Relaxed structures from a DFT study of the ligand transfer O* + SO2Cl2 → O-SO2Cl* + Cl*, which hands Cl to a top Ga atom (originally bonded to 3 O) on bare β-Ga2O3(010)

They can include metastable forms and reference structures, such as a clean host or a free molecule. Learned potentials proposed many of the starting structures, and made any amorphous part.

A slab (Cl2Ga48O74S), relaxed in r2SCAN+rVV10 with the first 40 atoms held:
125
Lattice="11.595 0 0 -2.9132 11.8541 0 0 0 25" pbc="T T F"
O 1.456 0.069 6.014
O 7.253 0.069 6.014
O 1.499 3.641 6.036
O 7.296 3.641 6.036
O 4.134 3.983 6
O 9.931 3.983 6
O -1.263 7.878 6.001
O 4.535 7.878 6.001
O 1.372 8.219 6.035
O 7.17 8.219 6.035
O 1.416 11.791 6.014
O 7.213 11.791 6.014
Ga 1.415 1.8 6.404
Ga 7.213 1.8 6.404
Ga -0.049 4.481 6.366
Ga 5.748 4.481 6.366
Ga 2.92 7.38 6.366
Ga 8.718 7.38 6.366
Ga 1.456 10.06 6.404
Ga 7.253 10.06 6.404
Ga 4.34 0.983 7.488
Ga 10.137 0.983 7.488
Ga 3.006 4.064 7.471
Ga 8.803 4.064 7.471
Ga -0.135 7.796 7.471
Ga 5.663 7.796 7.471
Ga -1.469 10.877 7.488
Ga 4.329 10.877 7.488
O 0.099 5.854 7.574
O 5.896 5.854 7.574
O 2.772 6.006 7.574
O 8.57 6.006 7.574
O 0.068 2.008 7.723
O 5.866 2.008 7.723
O 2.818 2.07 7.684
O 8.616 2.07 7.684
O 0.053 9.79 7.684
O 5.85 9.79 7.684
O 2.803 9.852 7.723
O 8.6 9.852 7.723
O 1.495 0.001 9.088
O 4.29 0.005 9.089
O 10.09 0.014 9.101
O 1.56 3.877 9.126
O 7.359 3.875 9.125
O 4.185 4.067 9.059
O 9.984 4.071 9.054
O -1.314 7.793 9.059
O 4.482 7.79 9.054
O 1.311 7.983 9.126
O 7.106 7.985 9.125
O 4.377 11.847 9.1
Ga 1.324 1.907 9.242
Ga 7.126 1.9 9.246
Ga 0.007 4.921 9.194
Ga 5.805 4.914 9.192
Ga 2.864 6.939 9.193
Ga 8.661 6.945 9.193
Ga 1.547 9.954 9.243
Ga 7.34 9.96 9.245
Ga 3.001 4.022 10.549
Ga 8.801 4.03 10.543
Ga -0.131 7.838 10.55
Ga 5.666 7.83 10.541
Ga 4.323 1.01 10.602
Ga 10.117 1.014 10.627
Ga 4.349 10.846 10.626
Ga -1.451 10.851 10.601
O 0.144 1.861 10.734
O 5.939 1.864 10.739
O 2.768 2.051 10.674
O 8.563 2.056 10.677
O 0.04 5.933 10.703
O 2.831 5.927 10.703
O 5.839 5.923 10.702
O 8.626 5.937 10.704
O 0.103 9.808 10.674
O 5.904 9.805 10.677
O 2.727 10 10.735
O 8.528 9.994 10.737
O 10.058 3.948 12.048
O 4.406 7.915 12.047
O 1.516 3.869 12.104
O 4.264 3.923 12.077
O 7.308 3.867 12.115
O -1.394 7.937 12.078
O 1.356 7.992 12.105
O 7.157 7.993 12.113
O 4.232 0.08 12.228
O 10.029 0.066 12.238
O -1.365 11.778 12.228
O 4.439 11.794 12.237
Ga 1.305 1.876 12.321
Ga 7.127 1.88 12.325
Ga -0.008 4.95 12.302
Ga 5.788 4.953 12.308
Ga 2.879 6.909 12.301
Ga 8.677 6.906 12.311
Ga 1.566 9.984 12.323
Ga 7.34 9.979 12.319
Ga 4.376 1.474 13.411
Ga 2.913 4.139 13.386
Ga 8.732 4.129 13.375
Ga -0.041 7.72 13.387
Ga 5.732 7.731 13.371
Ga -1.508 10.38 13.407
Ga 10.177 1.372 13.523
Ga 4.287 10.493 13.523
O 0.183 1.995 13.775
O 5.992 1.957 13.799
O 2.833 2.306 13.778
O 8.644 2.306 13.773
O 2.868 5.869 13.783
O 8.669 5.858 13.787
O 0 5.99 13.784
O 5.793 6.002 13.782
O 0.036 9.553 13.779
O 5.82 9.553 13.773
O 2.686 9.872 13.78
O 8.471 9.894 13.797
O 9.949 0.236 15.359
O 4.589 11.606 15.367
S 5.831 11.767 16.065
Cl 6.205 10.138 17.136
Cl 8.436 1.301 17.457

A slab (Cl2Ga48O74S), relaxed in r2SCAN+rVV10 with the first 40 atoms held:
125
Lattice="11.595 0 0 -2.9132 11.8541 0 0 0 25" pbc="T T F"
O 1.456 0.069 6.014
O 7.253 0.069 6.014
O 1.499 3.641 6.036
O 7.296 3.641 6.036
O 4.134 3.983 6
O 9.931 3.983 6
O -1.263 7.878 6.001
O 4.535 7.878 6.001
O 1.372 8.219 6.035
O 7.17 8.219 6.035
O 1.416 11.791 6.014
O 7.213 11.791 6.014
Ga 1.415 1.8 6.404
Ga 7.213 1.8 6.404
Ga -0.049 4.481 6.366
Ga 5.748 4.481 6.366
Ga 2.92 7.38 6.366
Ga 8.718 7.38 6.366
Ga 1.456 10.06 6.404
Ga 7.253 10.06 6.404
Ga 4.34 0.983 7.488
Ga 10.137 0.983 7.488
Ga 3.006 4.064 7.471
Ga 8.803 4.064 7.471
Ga -0.135 7.796 7.471
Ga 5.663 7.796 7.471
Ga -1.469 10.877 7.488
Ga 4.329 10.877 7.488
O 0.099 5.854 7.574
O 5.896 5.854 7.574
O 2.772 6.006 7.574
O 8.57 6.006 7.574
O 0.068 2.008 7.723
O 5.866 2.008 7.723
O 2.818 2.07 7.684
O 8.616 2.07 7.684
O 0.053 9.79 7.684
O 5.85 9.79 7.684
O 2.803 9.852 7.723
O 8.6 9.852 7.723
O 4.292 0.017 9.109
O 7.294 0.001 9.09
O 10.089 0.002 9.084
O 1.56 3.876 9.129
O 7.357 3.878 9.125
O 4.185 4.073 9.052
O 9.982 4.069 9.062
O -1.315 7.787 9.058
O 4.483 7.793 9.058
O 1.308 7.984 9.124
O 7.11 7.982 9.128
O -1.422 11.852 9.091
Ga 1.329 1.904 9.247
Ga 7.121 1.907 9.244
Ga 0.006 4.919 9.195
Ga 5.804 4.92 9.193
Ga 2.863 6.947 9.191
Ga 8.661 6.936 9.195
Ga 1.543 9.963 9.245
Ga 7.343 9.951 9.242
Ga 3.004 4.031 10.541
Ga -0.13 7.83 10.546
Ga 5.664 7.838 10.55
Ga 4.318 1.01 10.648
Ga 10.12 1.013 10.59
Ga 8.799 4.017 10.554
Ga -1.449 10.841 10.604
Ga 4.345 10.855 10.606
O 0.145 1.86 10.744
O 5.94 1.858 10.734
O 2.765 2.054 10.677
O 8.568 2.054 10.665
O 0.03 5.921 10.712
O 2.82 5.938 10.701
O 5.845 5.936 10.699
O 8.64 5.925 10.708
O 0.105 9.801 10.67
O 5.898 9.809 10.675
O 2.733 9.99 10.736
O 8.524 10 10.736
O 4.259 3.963 12.033
O 1.502 3.856 12.127
O 7.312 3.869 12.1
O 10.065 3.902 12.095
O -1.392 7.931 12.062
O 4.408 7.928 12.076
O 1.359 7.988 12.113
O 7.16 7.998 12.109
O 10.016 0.083 12.212
O -1.348 11.782 12.217
O 4.424 11.782 12.236
O 4.24 0.05 12.256
Ga 1.348 1.87 12.325
Ga 7.073 1.88 12.331
Ga -0.01 4.948 12.316
Ga 5.789 4.953 12.299
Ga 2.883 6.899 12.312
Ga 8.678 6.911 12.303
Ga 1.555 9.973 12.323
Ga 7.352 9.992 12.322
Ga 10.15 1.485 13.384
Ga 2.947 4.116 13.372
Ga 8.698 4.14 13.393
Ga -0.055 7.724 13.379
Ga 5.76 7.72 13.388
Ga 4.294 10.383 13.415
Ga -1.502 10.442 13.456
Ga 4.371 1.304 13.6
O 2.847 2.288 13.738
O 0.191 1.887 13.809
O 5.951 2.016 13.771
O 8.613 2.307 13.782
O 2.874 5.846 13.782
O 8.674 5.87 13.782
O -0.006 5.999 13.79
O 5.806 5.99 13.781
O 0.032 9.556 13.771
O 5.842 9.556 13.769
O 2.689 9.86 13.794
O 8.475 9.915 13.79
O 4.251 0.194 15.371
Cl 1.48 0.283 15.644
S 3.319 0.01 16.459
Cl 0.479 9.934 16.95
O 3.421 0.8 17.629

A slab (Cl2Ga48O74S), relaxed in r2SCAN+rVV10 with the first 40 atoms held:
125
Lattice="11.595 0 0 -2.9132 11.8541 0 0 0 25" pbc="T T F"
O 1.456 0.069 6.014
O 7.253 0.069 6.014
O 1.499 3.641 6.036
O 7.296 3.641 6.036
O 4.134 3.983 6
O 9.931 3.983 6
O -1.263 7.878 6.001
O 4.535 7.878 6.001
O 1.372 8.219 6.035
O 7.17 8.219 6.035
O 1.416 11.791 6.014
O 7.213 11.791 6.014
Ga 1.415 1.8 6.404
Ga 7.213 1.8 6.404
Ga -0.049 4.481 6.366
Ga 5.748 4.481 6.366
Ga 2.92 7.38 6.366
Ga 8.718 7.38 6.366
Ga 1.456 10.06 6.404
Ga 7.253 10.06 6.404
Ga 4.34 0.983 7.488
Ga 10.137 0.983 7.488
Ga 3.006 4.064 7.471
Ga 8.803 4.064 7.471
Ga -0.135 7.796 7.471
Ga 5.663 7.796 7.471
Ga -1.469 10.877 7.488
Ga 4.329 10.877 7.488
O 0.099 5.854 7.574
O 5.896 5.854 7.574
O 2.772 6.006 7.574
O 8.57 6.006 7.574
O 0.068 2.008 7.723
O 5.866 2.008 7.723
O 2.818 2.07 7.684
O 8.616 2.07 7.684
O 0.053 9.79 7.684
O 5.85 9.79 7.684
O 2.803 9.852 7.723
O 8.6 9.852 7.723
O 1.496 0 9.09
O 4.291 0.002 9.084
O 10.089 0.018 9.109
O 1.559 3.878 9.126
O 7.357 3.876 9.129
O 4.185 4.068 9.062
O 9.983 4.073 9.051
O -1.314 7.793 9.058
O 4.482 7.787 9.058
O 1.312 7.982 9.128
O 7.105 7.984 9.123
O 4.375 11.851 9.092
Ga 1.323 1.907 9.244
Ga 7.126 1.904 9.247
Ga 0.007 4.92 9.192
Ga 5.804 4.918 9.195
Ga 2.864 6.936 9.195
Ga 8.66 6.947 9.191
Ga 1.545 9.951 9.242
Ga 7.34 9.963 9.245
Ga 8.802 4.03 10.54
Ga -0.133 7.838 10.55
Ga 5.668 7.83 10.546
Ga 4.323 1.013 10.59
Ga 10.115 1.01 10.648
Ga 3.001 4.017 10.554
Ga 4.349 10.841 10.604
Ga -1.453 10.855 10.606
O 0.143 1.858 10.734
O 5.942 1.861 10.744
O 2.77 2.054 10.665
O 8.562 2.054 10.678
O 0.047 5.936 10.699
O 2.841 5.925 10.708
O 5.828 5.921 10.712
O 8.618 5.937 10.7
O 0.101 9.809 10.675
O 5.903 9.801 10.67
O 2.726 9.999 10.735
O 8.53 9.99 10.735
O 10.056 3.963 12.033
O 1.514 3.869 12.101
O 4.267 3.903 12.095
O 7.298 3.856 12.128
O -1.39 7.928 12.075
O 4.404 7.931 12.062
O 1.362 7.997 12.11
O 7.155 7.988 12.112
O 4.218 0.083 12.212
O -1.374 11.782 12.236
O 4.449 11.783 12.216
O 10.037 0.05 12.255
Ga 1.276 1.88 12.33
Ga 7.145 1.87 12.325
Ga 5.787 4.948 12.316
Ga -0.009 4.954 12.298
Ga 2.88 6.91 12.303
Ga 8.679 6.899 12.311
Ga 1.553 9.991 12.322
Ga 7.351 9.973 12.321
Ga 4.353 1.483 13.385
Ga 2.9 4.14 13.393
Ga 8.744 4.116 13.372
Ga -0.039 7.719 13.388
Ga 5.741 7.725 13.378
Ga -1.506 10.383 13.415
Ga 4.294 10.444 13.457
Ga 10.168 1.304 13.6
O 8.645 2.288 13.738
O 5.989 1.884 13.811
O 0.154 2.014 13.772
O 2.816 2.306 13.781
O 8.67 5.846 13.781
O 2.874 5.87 13.783
O 0.007 5.99 13.781
O 5.789 6 13.79
O 0.043 9.556 13.77
O 5.828 9.557 13.769
O 2.677 9.916 13.79
O 8.484 9.86 13.793
O 10.051 0.197 15.374
Cl 7.28 0.279 15.646
S 9.12 0.001 16.46
Cl 6.281 9.921 16.937
O 9.219 0.78 17.637

A slab (Cl2Ga48O74S), relaxed in r2SCAN+rVV10 with the first 40 atoms held:
125
Lattice="11.595 0 0 -2.9132 11.8541 0 0 0 25" pbc="T T F"
O 1.456 0.069 6.014
O 7.253 0.069 6.014
O 1.499 3.641 6.036
O 7.296 3.641 6.036
O 4.134 3.983 6
O 9.931 3.983 6
O -1.263 7.878 6.001
O 4.535 7.878 6.001
O 1.372 8.219 6.035
O 7.17 8.219 6.035
O 1.416 11.791 6.014
O 7.213 11.791 6.014
Ga 1.415 1.8 6.404
Ga 7.213 1.8 6.404
Ga -0.049 4.481 6.366
Ga 5.748 4.481 6.366
Ga 2.92 7.38 6.366
Ga 8.718 7.38 6.366
Ga 1.456 10.06 6.404
Ga 7.253 10.06 6.404
Ga 4.34 0.983 7.488
Ga 10.137 0.983 7.488
Ga 3.006 4.064 7.471
Ga 8.803 4.064 7.471
Ga -0.135 7.796 7.471
Ga 5.663 7.796 7.471
Ga -1.469 10.877 7.488
Ga 4.329 10.877 7.488
O 0.099 5.854 7.574
O 5.896 5.854 7.574
O 2.772 6.006 7.574
O 8.57 6.006 7.574
O 0.068 2.008 7.723
O 5.866 2.008 7.723
O 2.818 2.07 7.684
O 8.616 2.07 7.684
O 0.053 9.79 7.684
O 5.85 9.79 7.684
O 2.803 9.852 7.723
O 8.6 9.852 7.723
O 4.183 4.072 9.045
O 9.988 4.076 9.047
O -1.352 7.804 9.024
O 4.461 7.801 9.043
O 1.503 -0.001 9.084
O 4.293 0.015 9.114
O 10.094 0.026 9.116
O 1.553 3.869 9.132
O 7.365 3.874 9.112
O 1.295 7.994 9.138
O 7.086 7.997 9.108
O 4.365 11.812 9.143
Ga 0.009 4.916 9.194
Ga 5.808 4.905 9.186
Ga 2.853 6.939 9.193
Ga 8.622 6.947 9.181
Ga 1.56 9.969 9.199
Ga 7.313 9.977 9.241
Ga 1.326 1.903 9.258
Ga 7.145 1.878 9.251
Ga 3.008 4.007 10.541
Ga 8.799 4.033 10.534
Ga -0.201 7.815 10.491
Ga 5.649 7.84 10.528
Ga 4.336 1.03 10.648
O 0.066 9.793 10.64
Ga -1.495 10.885 10.606
Ga 10.107 1.009 10.673
O 5.956 1.863 10.741
O 2.783 2.047 10.654
O 8.57 2.059 10.657
O 2.806 5.918 10.689
O 5.847 5.942 10.675
O 0.071 5.954 10.695
O 8.657 5.956 10.692
O 5.892 9.801 10.673
O 2.715 9.988 10.738
O 8.523 9.984 10.728
Ga 4.347 10.842 10.719
O 0.159 1.808 10.765
O 4.267 3.967 12.026
O 10.077 3.992 12.013
O 4.411 7.886 12.039
O 1.505 3.847 12.118
O 7.313 3.915 12.069
O -1.336 7.936 12.07
O 7.185 7.983 12.096
Ga 1.364 9.989 12.088
O 4.297 0.011 12.25
O 1.491 8.058 12.225
O -1.315 11.779 12.233
O 9.989 0.023 12.272
Ga 7.076 1.952 12.348
Ga 0.014 4.96 12.301
Ga 5.789 4.974 12.286
Ga 2.926 6.84 12.305
Ga 8.708 6.915 12.304
Ga 7.382 9.944 12.33
O 4.365 11.809 12.336
Ga 1.272 1.875 12.388
Ga 8.751 4.156 13.343
Ga 2.956 4.074 13.373
Ga 0.018 7.727 13.378
Ga 5.745 7.721 13.351
Ga -1.451 10.437 13.462
O 8.619 2.346 13.639
Ga 4.347 1.253 13.654
Ga 10.1 1.273 13.668
O 2.827 2.25 13.707
O 5.858 9.526 13.683
O 0.151 9.609 13.696
O 0.128 1.897 13.826
O 5.929 1.991 13.785
O 2.888 5.807 13.783
O 8.71 5.876 13.777
O 0.039 6.007 13.778
O 5.81 6.002 13.773
O 8.556 9.844 13.785
Ga 4.841 10.989 13.881
O 3.141 10.509 14.676
O 4.096 0.016 15.18
Cl 9.074 0.082 15.437
S 2.146 10.897 15.727
O 1.569 9.785 16.382
Cl 6.107 0.101 17.08

A slab (Cl2Ga48O74S), relaxed in r2SCAN+rVV10 with the first 40 atoms held:
125
Lattice="11.595 0 0 -2.9132 11.8541 0 0 0 25" pbc="T T F"
O 1.456 0.069 6.014
O 7.253 0.069 6.014
O 1.499 3.641 6.036
O 7.296 3.641 6.036
O 4.134 3.983 6
O 9.931 3.983 6
O -1.263 7.878 6.001
O 4.535 7.878 6.001
O 1.372 8.219 6.035
O 7.17 8.219 6.035
O 1.416 11.791 6.014
O 7.213 11.791 6.014
Ga 1.415 1.8 6.404
Ga 7.213 1.8 6.404
Ga -0.049 4.481 6.366
Ga 5.748 4.481 6.366
Ga 2.92 7.38 6.366
Ga 8.718 7.38 6.366
Ga 1.456 10.06 6.404
Ga 7.253 10.06 6.404
Ga 4.34 0.983 7.488
Ga 10.137 0.983 7.488
Ga 3.006 4.064 7.471
Ga 8.803 4.064 7.471
Ga -0.135 7.796 7.471
Ga 5.663 7.796 7.471
Ga -1.469 10.877 7.488
Ga 4.329 10.877 7.488
O 0.099 5.854 7.574
O 5.896 5.854 7.574
O 2.772 6.006 7.574
O 8.57 6.006 7.574
O 0.068 2.008 7.723
O 5.866 2.008 7.723
O 2.818 2.07 7.684
O 8.616 2.07 7.684
O 0.053 9.79 7.684
O 5.85 9.79 7.684
O 2.803 9.852 7.723
O 8.6 9.852 7.723
O 4.204 4.041 9.037
O 9.998 4.077 9.036
O -1.33 7.805 9.026
O 4.457 7.798 9.037
O 10.094 0.024 9.119
O 1.575 3.869 9.131
O 7.362 3.859 9.118
O 1.331 8.014 9.14
O 7.082 7.988 9.096
O -1.441 11.845 9.092
O 4.39 11.839 9.11
O 4.3 0.036 9.158
Ga 1.343 1.894 9.244
Ga 0.021 4.92 9.197
Ga 5.813 4.898 9.181
Ga 2.846 6.932 9.196
Ga 8.646 6.961 9.172
Ga 7.315 9.974 9.173
Ga 7.119 1.89 9.255
Ga 1.537 9.991 9.291
Ga 3.041 3.988 10.54
Ga 8.821 4.04 10.528
Ga 5.648 7.791 10.49
Ga -0.148 7.879 10.497
O 0.068 9.797 10.605
O 5.877 9.802 10.631
Ga -1.479 10.801 10.588
Ga 10.136 1.035 10.659
O 0.145 1.896 10.723
O 2.782 2.025 10.693
O 8.585 2.057 10.652
O 2.89 5.896 10.683
O 5.882 5.92 10.677
O 0.111 5.989 10.672
O 8.689 5.958 10.667
O 8.512 9.938 10.673
Ga 4.371 10.942 10.7
Ga 4.316 0.974 10.753
O 5.963 1.771 10.793
O 2.745 10.11 10.831
O 7.387 3.926 12.036
O 4.299 3.963 12.032
O 10.123 4.03 11.982
O 4.509 7.888 12.046
Ga 7.21 9.958 12.05
O 1.538 3.872 12.108
O -1.285 7.964 12.09
O 7.309 7.991 12.07
O 10.131 0 12.249
O 1.612 7.966 12.151
O -1.484 11.786 12.182
O 7.455 0.003 12.313
Ga 1.221 1.93 12.338
Ga 7.19 1.948 12.338
Ga 5.844 4.94 12.298
Ga 0.053 5.003 12.277
Ga 3.042 6.782 12.316
Ga 8.807 6.887 12.275
O 4.191 0.052 12.535
Ga 2.119 9.768 12.583
Ga 8.824 4.158 13.336
Ga 5.881 7.731 13.332
Ga 0.115 7.756 13.33
Ga -0.303 11.111 13.327
Ga 2.971 4.087 13.381
O 8.699 2.356 13.615
O 6.174 9.559 13.635
Ga 10.115 1.213 13.701
O 2.857 2.289 13.741
O 0.459 9.544 13.729
Ga 4.489 1.475 13.813
O 0.106 1.959 13.791
O 6.054 2.199 13.763
O 2.975 5.801 13.82
O 8.762 5.88 13.768
O 0.098 6.036 13.757
O 5.886 6.012 13.755
Ga 4.772 10.78 13.821
O 3.235 9.925 13.988
O -0.885 11.647 15.067
Cl 8.933 0.047 15.388
O 4.297 0.502 15.513
S 3.009 0.122 16.146
Cl 2.263 1.813 16.932
O 0.203 11.02 17.18

A slab (Cl2Ga48O74S), relaxed in r2SCAN+rVV10 with the first 40 atoms held:
125
Lattice="11.595 0 0 -2.9132 11.8541 0 0 0 25" pbc="T T F"
O 1.456 0.069 6.014
O 7.253 0.069 6.014
O 1.499 3.641 6.036
O 7.296 3.641 6.036
O 4.134 3.983 6
O 9.931 3.983 6
O -1.263 7.878 6.001
O 4.535 7.878 6.001
O 1.372 8.219 6.035
O 7.17 8.219 6.035
O 1.416 11.791 6.014
O 7.213 11.791 6.014
Ga 1.415 1.8 6.404
Ga 7.213 1.8 6.404
Ga -0.049 4.481 6.366
Ga 5.748 4.481 6.366
Ga 2.92 7.38 6.366
Ga 8.718 7.38 6.366
Ga 1.456 10.06 6.404
Ga 7.253 10.06 6.404
Ga 4.34 0.983 7.488
Ga 10.137 0.983 7.488
Ga 3.006 4.064 7.471
Ga 8.803 4.064 7.471
Ga -0.135 7.796 7.471
Ga 5.663 7.796 7.471
Ga -1.469 10.877 7.488
Ga 4.329 10.877 7.488
O 0.099 5.854 7.574
O 5.896 5.854 7.574
O 2.772 6.006 7.574
O 8.57 6.006 7.574
O 0.068 2.008 7.723
O 5.866 2.008 7.723
O 2.818 2.07 7.684
O 8.616 2.07 7.684
O 0.053 9.79 7.684
O 5.85 9.79 7.684
O 2.803 9.852 7.723
O 8.6 9.852 7.723
O 4.183 4.072 9.045
O 9.988 4.076 9.047
O -1.352 7.804 9.024
O 4.461 7.801 9.043
O 1.503 -0.001 9.084
O 4.294 0.015 9.114
O 10.094 0.026 9.116
O 1.553 3.869 9.132
O 7.365 3.874 9.112
O 1.295 7.994 9.138
O 7.085 7.997 9.108
O 4.365 11.812 9.143
Ga 0.009 4.916 9.194
Ga 5.808 4.905 9.186
Ga 2.853 6.939 9.193
Ga 8.622 6.947 9.181
Ga 1.56 9.969 9.199
Ga 7.313 9.977 9.241
Ga 1.326 1.903 9.258
Ga 7.145 1.878 9.251
Ga 3.008 4.007 10.541
Ga 8.799 4.033 10.534
Ga -0.201 7.815 10.491
Ga 5.649 7.84 10.528
Ga 4.336 1.03 10.648
O 0.066 9.793 10.64
Ga -1.495 10.884 10.606
Ga 10.106 1.009 10.673
O 5.956 1.863 10.741
O 2.783 2.047 10.654
O 8.57 2.059 10.656
O 2.806 5.918 10.689
O 5.847 5.942 10.675
O 0.071 5.954 10.695
O 8.657 5.956 10.692
O 5.892 9.801 10.673
O 2.715 9.988 10.738
O 8.523 9.984 10.728
Ga 4.347 10.842 10.719
O 0.159 1.808 10.765
O 4.267 3.967 12.026
O 10.078 3.992 12.013
O 4.411 7.886 12.039
O 1.505 3.847 12.118
O 7.313 3.915 12.069
O -1.336 7.936 12.07
O 7.186 7.983 12.096
Ga 1.364 9.989 12.088
O 4.297 0.011 12.25
O 1.491 8.058 12.225
O -1.315 11.779 12.233
O 9.989 0.023 12.272
Ga 7.075 1.952 12.349
Ga 0.014 4.96 12.301
Ga 5.789 4.974 12.286
Ga 2.926 6.84 12.305
Ga 8.708 6.914 12.304
Ga 7.382 9.943 12.33
O 4.365 11.809 12.336
Ga 1.272 1.875 12.387
Ga 8.751 4.155 13.343
Ga 2.956 4.074 13.373
Ga 0.018 7.727 13.378
Ga 5.745 7.721 13.351
Ga -1.451 10.437 13.462
O 8.62 2.345 13.639
Ga 4.347 1.253 13.655
Ga 10.101 1.272 13.668
O 2.827 2.25 13.707
O 5.858 9.526 13.684
O 0.151 9.609 13.696
O 0.128 1.897 13.826
O 5.929 1.991 13.786
O 2.889 5.807 13.783
O 8.71 5.876 13.777
O 0.04 6.007 13.778
O 5.81 6.002 13.773
O 8.556 9.844 13.785
Ga 4.841 10.989 13.881
O 3.141 10.509 14.676
O 4.096 0.016 15.18
Cl 9.074 0.082 15.437
S 2.146 10.897 15.727
O 1.569 9.785 16.382
Cl 6.107 0.101 17.081

A slab (Cl2Ga48O74S), relaxed in r2SCAN+rVV10 with the first 40 atoms held:
125
Lattice="11.595 0 0 -2.9132 11.8541 0 0 0 25" pbc="T T F"
O 1.456 0.069 6.014
O 7.253 0.069 6.014
O 1.499 3.641 6.036
O 7.296 3.641 6.036
O 4.134 3.983 6
O 9.931 3.983 6
O -1.263 7.878 6.001
O 4.535 7.878 6.001
O 1.372 8.219 6.035
O 7.17 8.219 6.035
O 1.416 11.791 6.014
O 7.213 11.791 6.014
Ga 1.415 1.8 6.404
Ga 7.213 1.8 6.404
Ga -0.049 4.481 6.366
Ga 5.748 4.481 6.366
Ga 2.92 7.38 6.366
Ga 8.718 7.38 6.366
Ga 1.456 10.06 6.404
Ga 7.253 10.06 6.404
Ga 4.34 0.983 7.488
Ga 10.137 0.983 7.488
Ga 3.006 4.064 7.471
Ga 8.803 4.064 7.471
Ga -0.135 7.796 7.471
Ga 5.663 7.796 7.471
Ga -1.469 10.877 7.488
Ga 4.329 10.877 7.488
O 0.099 5.854 7.574
O 5.896 5.854 7.574
O 2.772 6.006 7.574
O 8.57 6.006 7.574
O 0.068 2.008 7.723
O 5.866 2.008 7.723
O 2.818 2.07 7.684
O 8.616 2.07 7.684
O 0.053 9.79 7.684
O 5.85 9.79 7.684
O 2.803 9.852 7.723
O 8.6 9.852 7.723
O 4.175 4.078 9.048
O 4.487 7.773 9.032
O 1.49 0.002 9.068
O 4.279 0.017 9.111
O 10.084 0.056 9.138
O 1.551 3.866 9.147
O 7.383 3.88 9.134
O 9.969 4.077 9.09
O -1.3 7.793 9.082
O 1.314 7.971 9.08
O 7.107 7.993 9.118
O 4.374 11.836 9.116
Ga 7.146 1.895 9.197
Ga 0.002 4.918 9.2
Ga 5.808 4.893 9.187
Ga 2.87 6.934 9.187
Ga 8.663 6.959 9.196
Ga 1.532 9.968 9.215
Ga 7.311 9.992 9.23
Ga 1.311 1.904 9.254
Ga -0.043 7.817 10.517
Ga 5.667 7.788 10.511
Ga -1.483 10.812 10.541
O 5.89 1.917 10.623
Ga 3.014 4.034 10.558
Ga 8.807 4.078 10.604
O 0.09 9.776 10.639
O 5.86 9.796 10.648
Ga 4.313 0.968 10.68
Ga 10.125 1.054 10.711
O 2.772 2.019 10.703
O 8.531 2.062 10.722
O -0.018 5.914 10.73
O 2.777 5.931 10.685
O 5.95 5.903 10.684
O 2.709 9.946 10.683
O 8.491 9.964 10.725
Ga 4.303 10.834 10.66
O 0.175 1.836 10.764
O 8.707 6.024 10.757
O 4.305 4.021 11.995
O 4.443 7.797 11.96
O 1.27 7.896 12.021
Ga 7.043 1.911 12.109
O 1.581 3.817 12.145
O 10.072 3.949 12.131
O 9.926 0.032 12.239
O 7.458 3.942 12.161
O 7.121 8.068 12.166
Ga 7.138 9.99 12.23
O -1.326 11.627 12.191
O 4.342 0.017 12.298
Ga 1.469 1.808 12.314
Ga 0.069 4.885 12.314
Ga 5.847 4.967 12.328
Ga 2.878 6.907 12.309
Ga 8.654 7.041 12.325
O -1.48 8.209 12.292
Ga 1.58 9.912 12.29
O 4.322 11.809 12.265
Ga -1.475 10.045 13.188
Ga 3.049 4.072 13.393
Ga 8.828 4.379 13.436
Ga 5.638 7.781 13.395
Ga 0.025 7.677 13.452
O 2.851 9.364 13.479
O 6.046 2.294 13.559
Ga 4.606 1.255 13.697
O 0.307 1.78 13.723
O 3.046 2.234 13.743
O 5.727 9.631 13.732
Ga 4.128 10.577 13.671
Ga 10.954 0.313 13.757
O 2.851 5.818 13.756
O -0.056 5.948 13.773
O 5.818 6.046 13.782
O 8.684 6.085 13.842
O 0.124 9.5 13.847
O 8.426 10.323 13.793
O 8.768 2.84 14.531
O 9.684 0.73 15.212
Cl 2.799 11.742 15.295
S 9.47 2.137 15.642
O 10.563 2.825 16.215
Cl 8.039 1.943 17.035
